Relaxed structures from a DFT study of an O vacancy near the interface of amorphous HfO2 on amorphous InGaZn4O7

They can include metastable forms and reference structures, such as a clean host or a free molecule. Learned potentials proposed many of the starting structures, and made any amorphous part.

A reaction's end (Ga11H2Hf40In11O156Zn44, charge +2), relaxed in r2SCAN:
264
Lattice="11 0 0 0 11 0 0 0 26.5684" pbc="T T T"
H 4.21 0.661 0.532
O 3 6.7 0.597
O 10.921 7.089 0.596
In 1.505 2.567 0.831
Zn 10.936 10.919 0.91
O 6.416 8.997 0.982
O 9.634 9.495 0.969
Zn 7.281 7.162 1.117
O 4.902 0.269 1.171
O 1.816 10.03 1.159
Zn 5.948 2.004 1.403
O 1.453 4.569 1.365
O 6.112 5.613 1.366
Zn 2.613 8.367 1.547
In 7.899 10.46 1.641
O 10.789 1.657 1.971
Zn 4.34 6.041 1.956
Zn 3.138 0.027 2.245
Zn 10.086 7.912 2.199
O 7.703 1.442 2.302
O 2.562 1.861 2.499
O 5.403 3.253 2.736
O 8.837 4.161 2.691
Zn 6.867 4.463 2.742
Ga 9.213 2.391 2.751
O 8.319 7.322 2.795
O 4.052 7.836 2.81
Zn 5.492 8.989 2.829
Zn 1.375 5.214 3.143
O 3.381 5.449 3.585
O 0.049 6.555 3.628
O 6.95 9.99 3.59
Zn 0.879 1.907 3.699
In 3.657 3.259 3.755
O 10.213 9.214 3.932
O 3.999 10.511 3.916
In 8.969 5.77 4.142
Zn 5.736 0.349 4.41
O 1.621 3.598 4.371
O 9.905 1.893 4.486
O 2.128 8.395 4.529
Zn 8.211 8.825 4.608
O 7.05 4.916 4.665
Ga 3.493 6.999 4.687
Zn 10.146 10.976 4.747
Ga 0.346 7.986 4.778
O 1.285 0.339 5.061
O 4.913 2.075 5.074
Ga 2.731 10.046 5.161
Zn 6.288 3.383 5.466
O 5.045 7.454 5.576
O 8.237 7.24 5.694
Zn 0.998 4.731 5.888
O 10.011 4.997 5.85
Zn 9.521 3.102 6.092
Zn 6.473 6.182 6.12
O 8.845 10.373 6.076
O 2.387 6.127 6.22
O 5.983 10.863 6.356
Ga 1.162 1.375 6.636
O 0.071 7.937 6.581
O 7.73 2.428 6.697
Zn 5.339 8.988 6.744
Zn 4.651 1.304 6.82
Ga 7.663 0.516 6.936
O 0.447 3.031 6.886
O 5.308 4.536 6.873
O 3.301 9.522 6.855
In 9.428 6.591 7.348
O 2.817 1.137 7.403
Zn 10.195 9.582 7.395
Zn 3.667 5.291 7.516
Zn 1.938 7.666 7.587
O 0.019 0.358 7.666
O 7.599 5.534 7.964
O 6.319 8.334 8.321
In 6.558 3.667 8.413
O 5.212 2.034 8.521
Ga 2.661 10.477 8.469
O 7.679 0.275 8.74
Zn 0.619 3.887 8.706
O 10.69 5.587 8.713
O 9.38 8.401 8.748
O 3.444 6.916 8.83
O 1.4 9.148 8.786
O 2.586 4.16 8.881
Zn 3.289 2.372 9.238
Ga 0.22 0.932 9.427
Zn 4.63 8.355 9.449
In 6.741 6.458 9.623
O 4.186 10.253 9.586
Zn 5.733 0.569 9.659
O 2.024 0.787 9.828
O 10.669 2.606 9.81
In 7.696 9.354 9.804
O 5.331 4.901 10.016
In 10.943 8.954 10.332
Zn 8.278 1.357 10.433
O 7.366 3.123 10.393
O 10.086 10.889 10.374
In 3.277 5.525 10.457
Ga 10.304 5.915 10.462
O 6.066 8.015 10.842
O 8.449 6.115 10.868
O 4.081 2.084 11.043
O 0.577 7.112 11.034
O 6.91 10.993 11.101
Zn 5.578 3.358 11.359
O 8.953 8.874 11.499
In 3.33 10.98 11.54
Zn 8.44 4.253 11.621
O 10.441 4.547 11.711
Zn 10.791 2.619 11.778
O 1.582 9.791 11.908
O 2.308 4.587 12.084
O 3.728 6.913 12.064
Zn 2.075 7.956 12.17
O 9.099 1.596 12.299
Zn 9.427 10.628 12.266
Zn 2.76 2.657 12.413
Zn 8.328 7.382 12.537
Ga 5.183 7.954 12.575
O 4.731 9.744 12.58
O 1.036 1.804 12.981
Zn 6.402 10.776 12.959
Zn 0.586 5.43 13.069
O 5.155 4.001 13.163
O 6.574 7.029 13.4
O 3.735 0.933 13.471
O 8.197 4.088 13.546
Zn 3.495 5.093 13.629
Zn 1.058 10.855 13.7
O 6.564 1.606 13.801
O 9.586 6.642 13.843
O 1.416 7.1 13.768
Ga 8.296 2.257 13.883
Zn 6.496 5.086 13.941
O 10.232 9.957 13.894
Zn 10.765 8.099 14.332
O 7.193 9.59 14.302
O 2.971 3.196 14.404
O 10.96 4.241 14.621
Zn 4.103 10.256 14.607
Hf 4.829 2.221 14.687
O 4.552 8.201 14.713
O 2.208 9.714 14.87
Hf 1.157 2.668 15.001
O 9.353 1.509 15.195
Hf 9.287 5.222 15.284
O 3.138 5.742 15.447
Hf 2.614 7.699 15.398
Hf 8.786 10.294 15.405
Hf 6.55 7.834 15.521
O 1.004 0.834 15.636
O 7.274 5.869 15.581
O 4.801 0.678 16.038
O 5.134 3.756 16.051
O 0.68 7.93 16.15
O 8.511 8.306 16.099
O 8.214 3.724 16.215
O 7.583 0.442 16.58
O 10.276 9.963 16.688
O 1.887 3.264 16.825
Hf 1.339 10.23 16.863
O 5.427 6.566 17.015
O 5.92 9.094 17.028
Hf 3.417 4.612 17.125
O 9.8 5.97 17.063
Hf 8.785 2.052 17.234
O 2.942 8.75 17.168
Hf 6.63 4.7 17.345
Hf 10.153 7.953 17.478
Hf 5.883 0.058 17.677
O 1.993 0.615 18.126
O 10.312 3.463 18.057
Hf 4.508 7.929 18.172
O 10.205 1.002 18.335
O 3 6.217 18.325
O 7.317 2.883 18.356
Hf 0.976 2.237 18.53
O 4.934 4.275 18.501
O 7.727 5.84 18.745
O 0.427 9.277 18.685
O 8.786 8.64 18.896
O 4.745 9.884 18.995
O 7.531 0.29 19.053
Hf 9.646 5.069 19.135
O 5.146 1.498 19.241
O 2.371 3.78 19.214
O 0.217 6.634 19.164
Hf 9.391 10.58 19.591
O 5.601 7.341 19.831
Hf 1.851 5.668 20.026
Hf 4.234 3.235 20.086
Hf 7.679 7.532 20.153
Hf 7.268 2.013 20.336
O 8.709 3.618 20.429
Hf 1.16 8.888 20.45
O 0.743 1.94 20.55
Hf 4.444 10.995 20.603
O 0.004 4.604 20.722
O 2.729 7.539 20.664
O 2.493 10.346 20.792
O 9.028 1.123 20.89
O 9.024 6.34 20.904
O 5.949 3.483 21.103
O 10.921 10.383 21.093
O 3.556 4.949 21.246
O 3.443 1.701 21.263
O 8.441 9.488 21.26
O 6.233 0.541 21.5
Hf 10.13 2.716 21.527
Hf 4.72 7.364 21.687
O 4.901 9.395 21.82
Hf 1.71 0.794 22.04
O 10.998 7.949 22.002
O 6.827 7.824 22.067
O 1.391 5.853 22.33
Hf 10.215 5.854 22.437
Hf 6.859 9.901 22.48
O 7.782 2.525 22.745
O 1.723 2.97 22.942
O 5.645 5.935 22.862
Hf 10.04 9.936 22.948
Hf 6.524 4.105 22.972
O 10.878 1.128 23.051
Hf 2.832 4.545 23.109
O 10.296 3.907 23.202
O 1.412 9.736 23.175
O 8.265 5.496 23.439
O 3.542 7.603 23.366
Hf 1.503 7.661 23.427
O 8.307 10.925 23.543
O 4.59 3.535 23.631
O 8.921 8.302 23.776
O 2.709 0.712 23.958
Hf 7.16 7.111 24.107
O 10.892 6.651 24.43
O 6.301 9.008 24.372
O 5.593 0.786 24.608
Hf 7.731 1.538 24.61
Hf 0.38 2.526 24.571
O 2.53 5.758 24.755
Hf 4.013 2.081 24.923
Zn 9.059 4.235 24.933
O 7.098 3.663 25
O 10.706 9.836 24.957
O 9.448 2.183 25.211
Hf 1.916 10.328 25.259
O 5.58 6.445 25.417
Hf 3.826 7.367 25.384
O 1.744 8.205 25.364
O 2.261 3.09 25.482
Hf 9.917 8.113 25.64
O 10.883 4.228 25.757
O 3.881 9.386 25.79
Hf 5.774 10.174 25.901
O 0.798 0.973 26.042
O 8.175 7.143 25.958
Zn 5.854 4.597 26.244
O 7.438 0.314 26.317
H 3.235 0.783 26.279
Hf 1.099 5.731 26.297
O 4.962 2.874 26.509

A reaction's end (Ga11H2Hf40In11O156Zn44, charge +2), relaxed in r2SCAN:
264
Lattice="11 0 0 0 11 0 0 0 26.5684" pbc="T T T"
O 4.252 8.831 0.096
H 3.424 9.328 0.244
O 10.944 7.145 0.567
O 2.901 6.603 0.744
In 1.492 2.488 0.884
O 6.736 8.962 0.869
O 9.729 9.495 0.902
Zn 7.344 7.098 1.119
Zn 0.196 10.755 1.071
O 6.179 5.539 1.335
O 5.155 0.018 1.409
O 1.972 9.903 1.396
Zn 5.89 1.835 1.462
O 1.313 4.461 1.483
In 8.005 10.489 1.61
O 10.871 1.542 2.034
Zn 4.44 5.994 1.997
Zn 2.632 8.221 2.011
Zn 3.359 0.073 2.176
Zn 10.129 7.919 2.196
O 7.79 1.437 2.299
O 2.638 1.839 2.505
Zn 5.533 9.144 2.499
O 5.405 3.262 2.623
O 8.919 4.115 2.682
Zn 6.946 4.368 2.719
Ga 9.299 2.345 2.778
O 8.4 7.251 2.787
O 4.304 7.757 2.93
Zn 1.452 5.143 3.245
O 3.44 5.4 3.606
O 0.117 6.508 3.626
O 7.044 9.949 3.555
Zn 0.975 1.835 3.739
In 3.743 3.207 3.778
O 10.273 9.175 3.897
O 4.03 10.52 3.968
In 9.047 5.711 4.133
Zn 5.811 0.233 4.4
O 1.724 3.515 4.45
O 2.195 8.339 4.397
O 9.969 1.867 4.517
Zn 8.215 8.728 4.515
O 7.111 4.869 4.642
Ga 3.62 6.954 4.705
Zn 10.161 10.932 4.736
Ga 0.406 7.949 4.757
O 5.042 2.032 5.034
O 1.294 0.275 5.075
Ga 2.755 10.001 5.135
Zn 6.389 3.339 5.48
O 8.308 7.198 5.671
O 5.077 7.35 5.744
Zn 1.068 4.691 5.933
O 10.078 4.965 5.861
Zn 9.582 3.069 6.116
Zn 6.56 6.121 6.128
O 8.89 10.345 6.083
O 2.436 6.113 6.215
O 6.024 10.824 6.377
Ga 1.2 1.344 6.631
O 0.145 7.938 6.561
O 7.79 2.401 6.719
Zn 5.384 8.967 6.75
Zn 4.703 1.296 6.783
O 3.279 9.441 6.838
Ga 7.711 0.484 6.934
O 0.493 2.998 6.919
O 5.35 4.472 6.867
In 9.485 6.58 7.335
O 2.87 1.096 7.366
Zn 10.237 9.564 7.377
Zn 3.738 5.302 7.502
Zn 2.015 7.683 7.564
O 0.067 0.334 7.679
O 7.631 5.526 7.95
O 6.369 8.337 8.343
In 6.588 3.65 8.42
Ga 2.681 10.464 8.449
O 5.239 2.012 8.509
O 7.716 0.267 8.743
Zn 0.659 3.884 8.723
O 10.714 5.574 8.718
O 9.426 8.388 8.74
O 3.493 6.911 8.831
O 1.443 9.129 8.809
O 2.623 4.16 8.869
Zn 3.329 2.37 9.21
Ga 0.243 0.938 9.427
Zn 4.656 8.361 9.451
Zn 5.763 0.543 9.633
In 6.752 6.463 9.6
O 4.207 10.253 9.568
O 2.053 0.797 9.803
O 10.686 2.609 9.813
In 7.731 9.349 9.796
O 5.352 4.903 10.012
In 10.965 8.961 10.322
Zn 8.291 1.361 10.421
O 7.378 3.126 10.399
In 3.296 5.524 10.448
O 10.111 10.896 10.379
Ga 10.308 5.927 10.455
O 6.072 8.008 10.849
O 8.452 6.131 10.857
O 4.081 2.109 11.038
O 0.578 7.118 11.042
O 6.928 10.991 11.095
Zn 5.584 3.366 11.36
In 3.331 0.007 11.517
O 8.967 8.879 11.495
Zn 8.436 4.276 11.618
O 10.433 4.564 11.714
Zn 10.785 2.638 11.775
O 1.589 9.814 11.907
O 2.299 4.607 12.074
O 3.725 6.912 12.08
Zn 2.082 7.975 12.153
O 9.095 1.615 12.289
Zn 9.422 10.642 12.251
Zn 2.755 2.682 12.404
Zn 8.308 7.394 12.521
Ga 5.177 7.975 12.56
O 4.718 9.765 12.566
Zn 6.387 10.8 12.943
O 1.028 1.84 12.988
Zn 0.58 5.461 13.056
O 5.146 4.029 13.159
O 6.559 7.057 13.405
O 3.721 0.967 13.458
O 8.183 4.12 13.545
Zn 3.489 5.14 13.613
Zn 1.045 10.898 13.686
O 6.542 1.633 13.781
O 9.557 6.678 13.848
O 1.395 7.14 13.752
Ga 8.272 2.286 13.851
Zn 6.483 5.115 13.946
O 10.216 9.996 13.892
Zn 10.743 8.137 14.306
O 7.166 9.618 14.3
O 2.962 3.237 14.402
O 10.943 4.284 14.626
Zn 4.083 10.292 14.587
Hf 4.811 2.26 14.678
O 4.528 8.241 14.708
O 2.182 9.771 14.872
Hf 1.152 2.721 15
O 9.303 1.54 15.181
Hf 9.272 5.267 15.291
O 3.106 5.79 15.439
Hf 2.584 7.75 15.378
Hf 8.757 10.335 15.394
Hf 6.525 7.871 15.509
O 0.962 0.896 15.641
O 7.252 5.912 15.59
O 4.77 0.711 16.023
O 5.104 3.796 16.046
O 0.646 7.968 16.128
O 8.481 8.351 16.108
O 8.186 3.779 16.216
O 7.553 0.465 16.588
O 10.243 10.013 16.683
O 1.86 3.338 16.837
Hf 1.309 10.282 16.859
O 5.366 6.568 17.009
O 5.885 9.111 17.022
Hf 3.396 4.683 17.121
O 9.785 6.014 17.076
Hf 8.748 2.098 17.199
O 2.914 8.778 17.158
Hf 6.597 4.733 17.344
Hf 10.126 8 17.462
Hf 5.836 0.077 17.663
O 1.93 0.685 18.118
O 10.257 3.518 18.057
Hf 4.473 7.947 18.161
O 10.134 1.047 18.329
O 7.249 2.864 18.32
O 2.966 6.255 18.376
Hf 0.914 2.308 18.521
O 4.892 4.294 18.505
O 0.425 9.299 18.633
O 7.681 5.864 18.74
O 8.776 8.649 18.926
O 4.708 9.895 18.988
O 7.437 0.257 19.057
O 5.098 1.513 19.239
Hf 9.583 5.123 19.15
O 0.191 6.699 19.22
O 2.298 3.811 19.27
Hf 9.31 10.614 19.548
O 5.566 7.378 19.836
Hf 4.187 3.267 20.086
Hf 1.797 5.687 20.077
Hf 7.629 7.61 20.212
Hf 7.186 1.996 20.29
O 8.621 3.636 20.386
Hf 1.077 8.878 20.42
O 0.61 2.021 20.546
O 2.398 10.378 20.65
Hf 4.37 10.993 20.586
O 10.906 4.665 20.767
O 2.642 7.571 20.762
O 8.944 1.121 20.868
O 8.936 6.369 20.939
O 10.815 10.381 21.022
O 5.897 3.427 21.135
O 3.354 1.716 21.195
O 3.57 5.032 21.232
O 8.318 9.498 21.292
O 6.153 0.53 21.494
Hf 9.966 2.749 21.567
Hf 4.675 7.334 21.684
Hf 1.608 0.828 21.877
O 4.729 9.401 21.882
O 10.914 7.937 22.008
O 6.712 7.899 22.121
O 1.357 5.867 22.373
Hf 10.176 5.886 22.452
Hf 6.671 9.945 22.61
O 7.891 2.552 22.721
O 5.71 5.879 22.771
Hf 9.893 9.865 22.83
O 10.887 1.147 23.047
O 1.779 3.141 23.001
Hf 6.55 4.072 22.973
O 1.383 9.733 22.953
Hf 2.915 4.676 23.15
O 10.301 3.929 23.229
O 3.533 7.223 23.392
Hf 1.514 7.691 23.385
O 8.262 5.482 23.46
O 8.265 10.895 23.537
O 4.61 3.511 23.659
O 2.607 0.806 23.78
O 8.813 8.271 23.785
Hf 7.082 7.08 24.117
O 5.656 0.688 24.417
Hf 0.442 2.566 24.54
O 10.981 6.788 24.481
O 6.098 8.941 24.485
Hf 7.777 1.523 24.626
Hf 4.046 1.98 24.84
O 10.69 9.741 24.792
Zn 9.066 4.216 24.939
O 2.473 5.641 24.948
Hf 1.666 10.434 24.905
O 7.119 3.59 24.992
O 9.508 2.148 25.189
O 2.166 8.499 25.187
O 5.552 6.237 25.372
Hf 3.816 7.155 25.503
O 2.318 2.905 25.583
Hf 9.825 8.102 25.649
H 3.623 0.066 25.826
O 10.898 4.2 25.761
O 8.19 6.967 25.916
Hf 5.695 10.278 26.014
O 0.83 0.884 26.07
O 7.402 0.35 26.298
Zn 5.877 4.421 26.296
O 5.011 2.646 26.446
Hf 1.064 5.654 26.463

A reaction's end (Ga11H2Hf40In11O156Zn44, charge +2), relaxed in r2SCAN:
264
Lattice="11 0 0 0 11 0 0 0 26.5684" pbc="T T T"
H 3.659 0.759 0.099
O 3.026 6.755 0.59
O 10.912 7.112 0.59
In 1.353 2.687 0.876
O 6.501 8.931 0.889
O 9.641 9.501 0.946
Zn 10.977 10.907 0.957
Zn 7.305 7.128 1.125
O 1.832 10.04 1.147
O 5.008 0.076 1.261
Zn 5.829 1.879 1.414
O 1.464 4.675 1.391
O 6.123 5.592 1.362
Zn 2.626 8.402 1.608
In 7.903 10.467 1.629
O 10.762 1.666 1.975
Zn 4.373 6.093 1.957
Zn 3.22 0.119 2.152
Zn 10.098 7.932 2.203
O 7.691 1.436 2.311
O 2.523 1.905 2.459
Zn 5.394 9.229 2.595
O 5.366 3.236 2.668
O 8.831 4.158 2.682
Zn 6.854 4.41 2.731
Ga 9.183 2.385 2.771
O 8.341 7.318 2.796
O 4.093 7.887 2.811
Zn 1.406 5.269 3.185
O 3.409 5.485 3.586
O 0.048 6.575 3.636
O 6.944 9.988 3.553
Zn 0.885 1.909 3.715
In 3.653 3.272 3.735
O 10.21 9.227 3.916
O 3.972 10.581 3.905
In 8.969 5.758 4.135
Zn 5.746 0.348 4.392
O 1.628 3.619 4.368
O 9.906 1.903 4.492
O 2.13 8.413 4.51
Zn 8.161 8.776 4.523
O 7.039 4.912 4.646
Ga 3.521 7.043 4.673
Zn 10.115 10.98 4.741
Ga 0.344 8.009 4.777
O 1.268 0.353 5.061
O 4.921 2.096 5.055
Ga 2.726 10.073 5.138
Zn 6.29 3.392 5.479
O 5.033 7.445 5.632
O 8.234 7.239 5.68
O 10.011 5.001 5.848
Zn 1 4.741 5.895
Zn 9.522 3.108 6.101
Zn 6.478 6.182 6.112
O 8.835 10.386 6.077
O 2.378 6.144 6.221
O 5.979 10.881 6.348
Ga 1.156 1.38 6.639
O 0.067 7.958 6.579
O 7.731 2.441 6.705
Zn 5.345 9.01 6.738
Zn 4.644 1.325 6.8
O 3.294 9.544 6.837
Ga 7.658 0.527 6.933
O 0.445 3.038 6.888
O 5.313 4.542 6.88
In 9.43 6.601 7.337
O 2.816 1.155 7.402
Zn 10.168 9.595 7.379
Zn 3.671 5.312 7.5
Zn 1.943 7.677 7.575
O 0.029 0.353 7.676
O 7.605 5.541 7.962
O 6.328 8.353 8.322
In 6.562 3.673 8.416
O 5.213 2.04 8.513
Ga 2.665 10.486 8.458
O 7.681 0.284 8.739
Zn 0.624 3.897 8.706
O 10.688 5.594 8.71
O 9.383 8.408 8.746
O 3.454 6.921 8.832
O 1.425 9.142 8.797
O 2.59 4.169 8.877
Zn 3.293 2.379 9.229
Ga 0.228 0.937 9.432
Zn 4.632 8.364 9.437
Zn 5.739 0.572 9.644
In 6.743 6.468 9.615
O 4.193 10.262 9.577
O 2.031 0.79 9.827
O 10.68 2.612 9.814
In 7.698 9.362 9.802
O 5.339 4.907 10.022
In 10.946 8.957 10.315
Zn 8.28 1.359 10.433
O 7.37 3.125 10.396
O 10.094 10.892 10.377
In 3.284 5.527 10.45
Ga 10.303 5.921 10.459
O 6.061 8.017 10.84
O 8.448 6.12 10.867
O 4.08 2.093 11.04
O 0.572 7.119 11.037
O 6.909 10.998 11.098
Zn 5.58 3.359 11.355
O 8.952 8.88 11.499
In 3.337 10.985 11.53
Zn 8.441 4.258 11.619
O 10.441 4.554 11.711
Zn 10.797 2.626 11.78
O 1.591 9.8 11.914
O 2.31 4.588 12.081
O 3.727 6.905 12.079
Zn 2.076 7.961 12.162
O 9.106 1.597 12.297
Zn 9.44 10.629 12.265
Zn 2.762 2.661 12.416
Zn 8.326 7.386 12.53
Ga 5.184 7.956 12.567
O 4.731 9.746 12.583
O 1.037 1.816 12.994
Zn 6.408 10.773 12.954
Zn 0.596 5.432 13.061
O 5.159 4 13.163
O 6.573 7.035 13.4
O 3.737 0.942 13.468
O 8.202 4.09 13.547
Zn 3.504 5.107 13.614
Zn 1.066 10.864 13.698
O 6.57 1.604 13.8
O 9.581 6.651 13.841
O 1.416 7.107 13.765
Ga 8.3 2.258 13.874
Zn 6.499 5.09 13.937
O 10.237 9.964 13.901
Zn 10.766 8.104 14.323
O 7.194 9.595 14.309
O 2.977 3.205 14.416
O 10.97 4.249 14.625
Zn 4.106 10.262 14.601
Hf 4.835 2.223 14.682
O 4.554 8.21 14.721
O 2.21 9.726 14.876
Hf 1.166 2.678 15.013
O 9.351 1.512 15.193
Hf 9.291 5.228 15.275
O 3.144 5.751 15.437
Hf 2.615 7.708 15.39
Hf 8.789 10.295 15.409
Hf 6.552 7.837 15.517
O 1.003 0.845 15.647
O 7.276 5.872 15.579
O 4.807 0.682 16.037
O 5.144 3.76 16.046
O 0.678 7.941 16.145
O 8.514 8.31 16.105
O 8.222 3.734 16.22
O 7.595 0.441 16.596
O 10.274 9.973 16.706
O 1.896 3.27 16.846
Hf 1.338 10.235 16.866
O 5.425 6.562 17.013
O 5.923 9.092 17.031
Hf 3.43 4.616 17.105
O 9.799 5.971 17.058
Hf 8.8 2.059 17.224
O 2.941 8.748 17.167
Hf 6.637 4.702 17.34
Hf 10.158 7.949 17.476
Hf 5.884 0.056 17.675
O 1.983 0.619 18.14
O 10.323 3.464 18.055
Hf 4.508 7.931 18.165
O 7.319 2.862 18.348
O 2.999 6.208 18.321
O 10.199 1.01 18.36
O 4.937 4.271 18.497
Hf 0.978 2.242 18.556
O 7.725 5.835 18.742
O 0.445 9.264 18.684
O 8.798 8.63 18.907
O 4.736 9.887 18.991
O 7.512 0.256 19.072
Hf 9.641 5.065 19.133
O 0.213 6.616 19.155
O 5.151 1.5 19.25
O 2.369 3.768 19.257
Hf 9.382 10.572 19.589
O 5.605 7.343 19.823
Hf 1.85 5.67 20.014
Hf 4.252 3.242 20.087
Hf 7.679 7.536 20.161
Hf 7.266 1.993 20.327
O 8.702 3.605 20.422
Hf 1.165 8.901 20.455
O 0.742 1.946 20.592
Hf 4.451 10.991 20.607
O 10.987 4.599 20.732
O 2.72 7.546 20.659
O 2.49 10.367 20.799
O 9.022 1.104 20.896
O 9.015 6.331 20.9
O 5.969 3.469 21.109
O 10.906 10.373 21.092
O 3.604 5.001 21.222
O 3.465 1.706 21.289
O 8.429 9.481 21.281
O 6.232 0.537 21.52
Hf 10.095 2.704 21.554
Hf 4.724 7.341 21.674
O 4.89 9.384 21.817
O 10.989 7.928 21.996
Hf 1.732 0.815 22.053
O 6.814 7.821 22.071
O 1.404 5.833 22.315
Hf 10.213 5.836 22.425
Hf 6.83 9.891 22.517
O 7.862 2.533 22.741
O 5.657 5.917 22.857
Hf 10.004 9.917 22.923
O 1.832 2.986 23.013
Hf 6.6 4.109 22.958
O 10.915 1.131 23.068
Hf 2.898 4.601 23.09
O 10.345 3.899 23.223
O 1.425 9.704 23.158
O 3.539 7.571 23.349
O 8.282 5.49 23.418
Hf 1.498 7.623 23.404
O 8.306 10.926 23.545
O 4.644 3.553 23.614
O 8.891 8.301 23.782
O 2.701 0.696 24.039
Hf 7.137 7.1 24.119
O 10.885 6.633 24.425
O 6.261 8.982 24.403
O 5.592 0.785 24.593
Hf 7.766 1.542 24.636
Hf 0.448 2.51 24.589
O 2.57 5.742 24.761
Hf 4.054 2.134 24.858
Zn 9.118 4.229 24.946
O 10.697 9.804 24.925
O 7.141 3.662 24.99
O 9.496 2.18 25.218
Hf 1.812 10.248 25.201
O 5.564 6.42 25.412
Hf 3.849 7.412 25.373
O 1.733 8.144 25.351
O 2.305 3.014 25.578
Hf 9.882 8.094 25.642
O 3.83 9.454 25.733
O 10.964 4.206 25.798
O 8.189 7.047 25.941
Hf 5.745 10.216 25.955
O 0.843 0.936 26.06
O 7.452 0.325 26.3
Zn 5.877 4.57 26.253
Hf 1.137 5.799 26.301
H 2.98 1 26.415
O 5.003 2.83 26.458
